Relaxed point defects in Hf2NbC2 (C2/c)

Each is one defect in a periodic cell, named by the atoms that it adds and removes. Nearby atoms may have rearranged, and its site needn't be the most stable one. Unless it was free, the lattice is the bulk crystal's, which may come from another functional.

One interstitial He atom (C20HeHf20Nb10), relaxed in r2SCAN with the lattice free:
51
Lattice="-7.2917 0.0043 5.268 13.8972 -4.936 0.012 27.7916 -0.0076 0.0284" pbc="T T T"
Hf 16.395 -2.446 1.198
Hf 13.425 -4.268 1.252
Hf 19.042 -4.228 1.315
Hf 24.585 -4.218 1.309
Hf 30.142 -4.214 1.317
Hf 35.698 -4.211 1.327
Hf 10.697 -2.454 1.297
Hf 21.804 -2.45 1.298
Hf 27.354 -2.465 1.316
Hf 5.133 -2.448 1.292
Nb 2.363 -0.64 1.28
Nb 7.907 -0.61 1.3
Nb 13.468 -0.611 1.311
Nb 19.028 -0.601 1.308
Nb 24.574 -0.621 1.315
He 14.801 -3.137 2.388
C 11.618 -4.118 2.628
C 17.172 -4.134 2.612
C 22.725 -4.105 2.625
C 28.288 -4.111 2.639
C 0.57 -0.825 2.595
C 6.121 -0.847 2.618
C 11.66 -0.826 2.622
C 17.232 -0.837 2.623
C 22.784 -0.847 2.622
C 33.848 -4.113 2.65
Nb 9.82 -4.343 3.921
Nb 20.939 -4.347 3.948
Hf 7.044 -2.499 3.944
Hf 18.153 -2.502 3.941
Hf 23.72 -2.5 3.945
Hf -1.292 -0.733 3.925
Hf 4.276 -0.745 3.935
Hf 9.816 -0.713 3.923
Hf 20.94 -0.745 3.937
Nb 15.414 -4.389 3.989
Nb 32.057 -4.351 3.958
Nb 26.493 -4.329 3.952
Hf 12.502 -2.479 4.006
Hf 29.267 -2.511 3.959
Hf 15.377 -0.715 3.952
C 13.579 -4.112 5.248
C -3.138 -0.829 5.235
C 8.037 -4.123 5.26
C 19.146 -4.117 5.261
C 24.702 -4.105 5.265
C 30.259 -4.117 5.269
C 2.424 -0.863 5.263
C 19.079 -0.869 5.251
C 7.977 -0.834 5.254
C 13.518 -0.824 5.269

One interstitial Cu atom (C28CuHf28Nb14), relaxed in r2SCAN with the lattice free:
71
Lattice="-0.0013 -9.8914 -0.0097 0.6832 4.9353 -10.5668 8.0299 0.0271 26.4445" pbc="T T T"
C 1.155 0.83 -7.937
C 1.209 4.108 -7.941
C 0.35 -4.115 -5.309
Nb 1.285 -5.545 -3.98
Hf 1.303 -2.457 -4
Hf 1.29 0.704 -3.971
C 2.209 -4.122 -2.655
C 2.263 -0.844 -2.659
Hf 0.419 -7.446 -1.348
Nb 0.427 -4.343 -1.337
Hf 3.192 -2.501 -1.347
Hf 0.415 -0.741 -1.335
Nb 3.191 0.591 -1.328
Hf 3.201 4.209 -1.314
C 1.342 -5.779 -0.012
C 1.393 0.829 -0.018
Hf 2.315 -7.395 1.309
Hf 2.321 -4.209 1.306
Nb 2.308 -0.607 1.308
C 3.289 -5.76 2.636
C 3.23 0.817 2.639
Nb 1.449 -9.296 3.941
Hf 1.445 -5.654 3.942
Nb 4.234 -4.332 3.959
Hf 1.433 -2.493 3.971
Hf 4.235 -0.734 3.957
Hf 4.071 2.452 4.078
C 2.445 -4.107 5.27
C 2.385 -0.834 5.28
C 5.211 0.823 5.294
C 5.159 4.138 5.303
Nb 3.377 -5.53 6.608
Hf 3.371 -2.445 6.604
Hf 3.375 0.711 6.616
C 4.304 -4.102 7.928
C 4.366 -0.834 7.929
Hf 5.293 -5.679 9.226
Hf 5.305 -2.494 9.242
Nb 5.293 0.608 9.243
C 3.488 -9.033 10.535
C 3.422 -5.802 10.544
C 6.29 -4.125 10.546
C 6.237 -0.81 10.555
Hf 4.39 -4.29 11.834
Hf 7.378 -2.439 11.77
Hf 4.423 -7.392 11.873
Nb 4.415 -0.55 11.879
Hf 7.213 0.747 11.891
Nb 7.214 4.344 11.889
C 5.409 -5.783 13.195
Cu 5.383 -2.461 13.208
C 5.356 0.861 13.22
Hf 6.341 -7.422 14.532
Nb 6.35 -4.373 14.536
Hf 6.375 -0.633 14.581
C 7.276 -5.781 15.87
C 7.343 0.88 15.871
Hf 5.471 -9.134 17.18
Nb 5.472 -5.531 17.172
Hf 8.248 -4.197 17.162
Hf 5.46 -2.428 17.174
Nb 8.257 -0.578 17.176
Hf 8.257 2.514 17.195
C 6.4 -4.088 18.486
C 6.462 -0.821 18.487
Hf 7.391 -5.634 19.8
Hf 7.394 -2.478 19.811
Nb 7.388 0.607 19.808
C 8.321 -0.815 21.146
C 7.475 -9.054 23.77
C 7.535 -5.739 23.777

One interstitial O atom (C28Hf28Nb14O), relaxed in r2SCAN with the lattice free:
71
Lattice="0.0037 -9.8087 -0.0011 0.6868 4.9029 -10.5492 7.9963 -0.0002 26.3828" pbc="T T T"
C 1.162 0.791 -7.91
C 1.214 4.058 -7.914
C 0.352 -4.112 -5.273
Nb 1.289 -5.532 -3.951
Hf 1.275 -2.451 -3.953
Hf 1.282 0.704 -3.955
C 2.207 -4.111 -2.637
C 2.258 -0.851 -2.636
Hf 0.389 -7.403 -1.319
Nb 0.425 -4.331 -1.316
Hf 3.191 -2.506 -1.318
Hf 0.416 -0.752 -1.317
Nb 3.193 0.582 -1.325
Hf 3.203 4.112 -1.296
C 1.35 -5.762 0.012
C 1.397 0.804 0.001
Hf 2.338 -7.357 1.31
Hf 2.314 -4.187 1.327
Nb 2.31 -0.638 1.325
C 3.301 -5.753 2.636
C 3.245 0.807 2.631
Hf 4.231 -0.751 3.946
Nb 1.457 -9.232 3.956
Hf 1.45 -5.665 3.963
Nb 4.231 -4.325 3.958
Hf 1.459 -2.502 3.958
Hf 4.22 2.405 3.988
C 2.44 -4.111 5.272
C 2.387 -0.843 5.279
C 5.212 0.793 5.277
C 5.159 4.062 5.284
Nb 3.371 -5.533 6.597
Hf 3.379 -2.455 6.568
Hf 3.368 0.701 6.61
C 4.302 -4.105 7.918
C 4.354 -0.857 7.925
Hf 5.288 -5.671 9.227
Hf 5.264 -2.501 9.245
Nb 5.289 0.589 9.23
C 3.488 -9.032 10.55
C 6.252 -4.097 10.543
C 3.427 -5.729 10.554
O 3.456 -2.476 10.552
C 6.202 -0.853 10.555
Hf 4.411 -7.352 11.873
Hf 4.395 -4.162 11.851
Hf 7.214 -2.455 11.873
Nb 4.406 -0.631 11.88
Hf 7.183 0.703 11.873
Nb 7.173 4.282 11.872
C 5.395 -5.747 13.192
C 5.341 0.801 13.192
Nb 6.314 -4.327 14.505
Hf 6.316 -0.753 14.51
Hf 6.324 2.401 14.509
C 7.25 -5.747 15.827
C 7.308 0.798 15.821
Hf 5.466 -9.096 17.141
Nb 5.458 -5.529 17.147
Hf 5.453 -2.45 17.147
Hf 8.239 2.454 17.142
Hf 8.224 -4.197 17.156
Nb 8.223 -0.626 17.152
C 6.384 -4.108 18.47
C 6.436 -0.84 18.465
Hf 7.375 -5.662 19.782
Hf 7.356 -2.504 19.797
Nb 7.372 0.577 19.787
C 8.287 -0.848 21.118
C 7.426 -9.014 23.746
C 7.485 -5.748 23.741

One interstitial F atom (C28FHf28Nb14), relaxed in r2SCAN with the lattice free:
71
Lattice="-0.0027 -9.8433 0.0078 -0.6795 4.9131 10.5524 -10.7342 19.6711 15.8033" pbc="T T T"
Nb -0.422 -5.471 1.273
Hf -0.391 -2.43 1.319
Hf -0.408 0.711 1.304
Nb -1.271 -4.32 3.961
Hf -1.269 -0.735 3.96
Hf -1.408 2.435 4.057
C -3.113 -0.835 5.278
C -3.056 5.752 5.265
Hf -2.12 -2.443 6.592
Hf -2.126 0.712 6.602
Nb -2.124 4.32 6.587
C -1.195 -4.103 7.927
C -1.139 -0.835 7.916
C -3.972 0.822 7.916
C -3.904 4.091 7.904
Hf -2.984 -0.735 9.232
Hf -2.979 2.43 9.234
Hf -5.75 4.177 9.221
Nb -2.977 5.512 9.234
Hf -5.742 7.351 9.213
Nb -5.761 10.435 9.211
C -2.012 0.837 10.546
C -2.056 4.082 10.548
C -4.777 5.736 10.541
C -4.836 9.013 10.541
Nb -6.637 9.237 11.849
Hf -6.635 12.318 11.848
Hf -3.866 0.728 11.869
Nb -3.853 4.313 11.871
Hf -6.632 5.641 11.858
Hf -3.871 7.398 11.87
C -2.853 -0.842 13.185
C -5.644 4.084 13.174
C -2.912 5.744 13.194
C -8.421 9.008 13.163
C -5.709 10.657 13.179
C -8.474 15.583 13.167
Hf -4.733 2.427 14.514
Nb -4.719 5.512 14.504
Hf -7.497 7.348 14.499
Hf -4.724 9.11 14.499
Nb -7.49 10.428 14.496
Hf -7.487 14.036 14.48
C -6.504 5.74 15.812
C -6.557 8.997 15.817
C -9.285 10.667 15.826
C -9.337 13.922 15.825
Hf -8.206 12.314 17.026
Nb -5.577 4.306 17.139
Hf -5.563 7.392 17.129
Nb -8.345 9.225 17.129
Hf -5.569 10.552 17.136
Hf -8.345 15.484 17.122
F -10.175 12.288 18.447
C -7.381 13.918 18.441
C -10.206 15.56 18.445
C -10.141 18.86 18.44
C -7.443 10.661 18.458
Nb -9.194 10.376 19.817
Hf -9.206 14.038 19.778
Hf -9.222 17.179 19.763
C -8.284 8.981 21.096
C -11.065 13.909 21.068
C -8.237 15.58 21.087
C -11.011 20.498 21.061
Hf -10.107 12.306 22.418
Hf -10.092 15.474 22.398
Nb -10.09 19.059 22.411
Hf -10.938 14.016 25.049
Hf -10.923 17.184 25.028
Nb -10.938 20.274 25.028

One interstitial N atom (C28Hf28NNb14), relaxed in r2SCAN with the lattice free:
71
Lattice="0.0032 -9.7998 0.0053 -0.6952 4.8944 10.5453 -10.7683 19.5945 15.8072" pbc="T T T"
Nb -0.44 -5.501 1.33
Hf -0.416 -2.422 1.316
Hf -0.441 0.734 1.33
Nb -1.286 -4.298 3.963
Hf -1.288 -0.733 3.957
Hf -1.313 2.423 3.972
C -0.374 -5.719 5.298
C -3.142 -0.823 5.273
C -3.096 5.728 5.267
Hf -2.135 -2.429 6.599
Hf -2.183 0.722 6.595
Nb -2.18 4.301 6.595
C -1.24 -4.084 7.924
C -1.182 -0.82 7.914
C -4.02 0.81 7.916
C -3.956 4.079 7.918
Hf -3.042 -0.734 9.227
Hf -3.022 2.42 9.235
Hf -5.812 4.172 9.22
Nb -3.042 5.501 9.228
Nb -5.816 10.396 9.217
Hf -5.824 7.323 9.265
C -2.047 0.814 10.541
C -2.101 4.077 10.546
C -4.835 5.715 10.549
C -4.889 8.983 10.552
Hf -6.674 12.272 11.83
Hf -3.89 0.735 11.865
Nb -3.9 4.291 11.865
Hf -6.683 5.623 11.88
Hf -3.906 7.371 11.864
Nb -6.682 9.199 11.878
C -2.922 -0.818 13.19
C -5.689 4.073 13.188
C -2.979 5.711 13.193
C -8.475 8.985 13.184
C -5.742 10.616 13.179
C -8.542 15.516 13.177
Hf -4.825 2.424 14.549
Nb -4.76 5.515 14.497
Hf -7.549 7.324 14.501
Hf -4.762 9.052 14.497
Nb -7.52 10.459 14.54
Hf -7.525 13.907 14.533
C -6.569 5.692 15.819
C -6.621 8.998 15.826
C -9.353 10.619 15.828
N -6.597 12.245 15.82
C -9.402 13.868 15.828
Nb -5.67 4.23 17.106
Hf -5.641 7.366 17.145
Nb -8.43 9.175 17.148
Hf -5.668 10.583 17.108
Hf -8.364 12.266 17.097
Hf -8.431 15.438 17.143
C -10.214 18.779 18.448
C -7.501 10.617 18.457
C -7.451 13.873 18.461
C -10.268 15.508 18.456
Nb -9.29 10.399 19.78
Hf -9.3 13.955 19.781
Hf -9.287 17.119 19.776
C -8.355 8.974 21.096
C -8.304 15.506 21.088
C -11.092 20.413 21.095
Hf -10.168 12.27 22.411
Hf -10.148 15.424 22.418
Nb -10.151 18.988 22.412
Hf -11.054 17.119 25.047
Nb -11.013 20.189 25.046
Hf -11.007 13.968 25.05

One interstitial B atom (BC28Hf28Nb14), relaxed in r2SCAN with the lattice free:
71
Lattice="0.0004 -9.8249 0.014 -0.7003 4.8974 10.5478 -10.7859 19.6275 15.8053" pbc="T T T"
Nb -0.44 -5.509 1.329
Hf -0.423 -2.429 1.321
Hf -0.441 0.726 1.321
Nb -1.286 -4.313 3.962
Hf -1.284 -0.723 3.955
Hf -1.302 2.432 3.956
C -0.372 -5.729 5.299
C -3.133 -0.81 5.26
C -3.07 5.724 5.261
Hf -2.147 -2.438 6.595
Hf -2.189 0.718 6.594
Nb -2.17 4.308 6.59
C -1.24 -4.094 7.928
C -1.185 -0.831 7.91
C -4.029 0.806 7.926
C -3.952 4.074 7.914
Hf -3.049 -0.744 9.218
Hf -3.019 2.424 9.236
Hf -5.817 4.169 9.229
Nb -3.038 5.509 9.224
Hf -5.828 7.33 9.247
Nb -5.819 10.405 9.203
C -2.054 0.804 10.539
C -2.099 4.075 10.54
C -4.84 5.728 10.544
C -4.897 8.993 10.538
Hf -6.683 12.3 11.835
Hf -3.896 0.717 11.86
Nb -3.906 4.298 11.852
Hf -6.694 5.636 11.866
Hf -3.906 7.381 11.854
Nb -6.692 9.225 11.879
C -2.929 -0.835 13.191
C -5.687 4.094 13.166
C -2.986 5.717 13.189
C -8.482 8.999 13.17
C -5.74 10.62 13.16
C -8.559 15.557 13.167
Hf -4.768 2.42 14.502
Nb -4.772 5.52 14.492
Hf -7.561 7.346 14.502
Hf -4.77 9.067 14.498
Hf -7.549 13.965 14.499
Nb -7.514 10.518 14.577
C -6.585 5.706 15.813
C -6.626 8.997 15.83
C -9.379 10.616 15.835
B -6.606 12.264 15.815
C -9.441 13.906 15.82
Nb -5.698 4.185 17.067
Hf -5.651 7.357 17.142
Hf -5.662 10.562 17.13
Hf -8.444 12.283 17.141
Hf -8.441 15.461 17.132
Nb -8.439 9.183 17.151
C -10.226 18.811 18.44
C -7.525 10.609 18.477
C -7.472 13.908 18.47
C -10.283 15.538 18.452
Nb -9.305 10.405 19.792
Hf -9.316 13.985 19.783
Hf -9.306 17.147 19.776
C -8.372 8.975 21.1
C -8.315 15.535 21.091
C -11.113 20.453 21.089
Hf -10.193 12.279 22.407
Hf -10.163 15.447 22.425
Nb -10.174 19.019 22.405
Hf -11.023 13.985 25.049
Hf -11.065 17.141 25.048
Nb -11.042 20.219 25.04
